Relaxed surfaces of V12IrGe3 (Pmmm)

Miller indices refer to the conventional cell with roughly a = 4.8 Å, b = 4.8 Å, c = 9.6 Å. A slab's termination, or an adsorbate's site, needn't be the most stable one. Unless it was free, the lattice is the bulk crystal's, which may come from another functional.

A (001) slab (6 Ge, 2 Ir and 24 V atoms), relaxed in r2SCAN with the first 16 atoms held:
32
Lattice="4.7393 0 0 0 4.7357 0 0 0 32.3" pbc="T T F"
V 2.37 0 11.922
Ge 0 0 13.177
V 1.193 2.368 13.16
V 3.546 2.368 13.16
V 2.37 0 14.301
V 0 1.172 15.534
Ge 2.37 2.368 15.534
V 0 3.564 15.534
V 2.37 0 16.766
Ge 0 0 17.89
V 1.193 2.368 17.907
V 3.546 2.368 17.907
V 2.37 0 19.145
V 0 1.192 20.277
Ir 2.37 2.368 20.277
V 0 3.544 20.277
V 2.37 0 7.364
Ge 0 0 8.334
V 1.215 2.368 8.488
V 3.524 2.368 8.488
V 2.37 0 9.542
V 0 1.197 10.783
Ir 2.37 2.368 10.797
V 0 3.538 10.783
V 2.37 0 21.415
Ge 0 0 22.578
V 1.181 2.368 22.652
V 3.558 2.368 22.652
V 2.37 0 23.933
V 0 1.084 24.876
V 0 3.651 24.876
Ge 2.37 2.368 25.038

A (001) slab (12 Ge, 4 Ir and 48 V atoms), relaxed in r2SCAN with the first 34 atoms held:
64
Lattice="6.6999 0 0 -0.0051 6.6999 0 0 0 33.533" pbc="T T F"
V 5.024 1.675 11.922
V 1.671 5.025 11.922
Ge 0 0 13.177
V 2.518 0.832 13.16
V 0.83 2.518 13.16
Ge 3.347 3.35 13.177
V 5.865 4.182 13.16
V 4.177 5.868 13.16
V 5.024 1.675 14.301
V 1.671 5.025 14.301
Ge 3.35 0 15.534
V 0.828 0.829 15.534
V 2.519 2.521 15.534
Ge -0.003 3.35 15.534
V 4.175 4.179 15.534
V 5.867 5.871 15.534
V 5.024 1.675 16.766
V 1.671 5.025 16.766
Ge 0 0 17.89
V 2.518 0.832 17.907
V 0.83 2.518 17.907
Ge 3.347 3.35 17.89
V 5.865 4.182 17.907
V 4.177 5.868 17.907
V 5.024 1.675 19.145
V 1.671 5.025 19.145
Ir 3.35 0 20.277
V 0.843 0.843 20.277
V 2.505 2.507 20.277
Ir -0.003 3.35 20.277
V 4.19 4.193 20.277
V 5.852 5.857 20.277
V 5.024 1.675 21.409
V 1.671 5.025 21.409
V 1.671 5.025 7.409
Ge 6.659 0.041 8.29
Ge 3.388 3.309 8.29
V 2.493 0.807 8.548
V 0.854 2.543 8.548
V 5.89 4.206 8.548
V 4.152 5.844 8.548
V 5.024 1.675 9.436
V 1.671 5.025 9.588
Ir 3.36 0.01 10.815
V 0.843 0.846 10.797
V 2.504 2.504 10.797
Ir 6.687 3.34 10.815
V 4.193 4.194 10.797
V 5.849 5.856 10.797
Ge 3.332 3.366 22.601
Ge 0.011 6.684 22.601
V 2.515 0.842 22.662
V 0.832 2.508 22.662
V 5.855 4.184 22.662
V 4.188 5.866 22.662
V 5.024 1.675 23.848
V 1.671 5.025 23.928
V 0.754 0.824 24.906
V 2.593 2.526 24.906
V 4.171 4.105 24.906
V 5.871 5.945 24.906
Ge 0.021 3.374 25.11
Ge 3.321 6.676 25.11
V 5.024 1.675 26.073
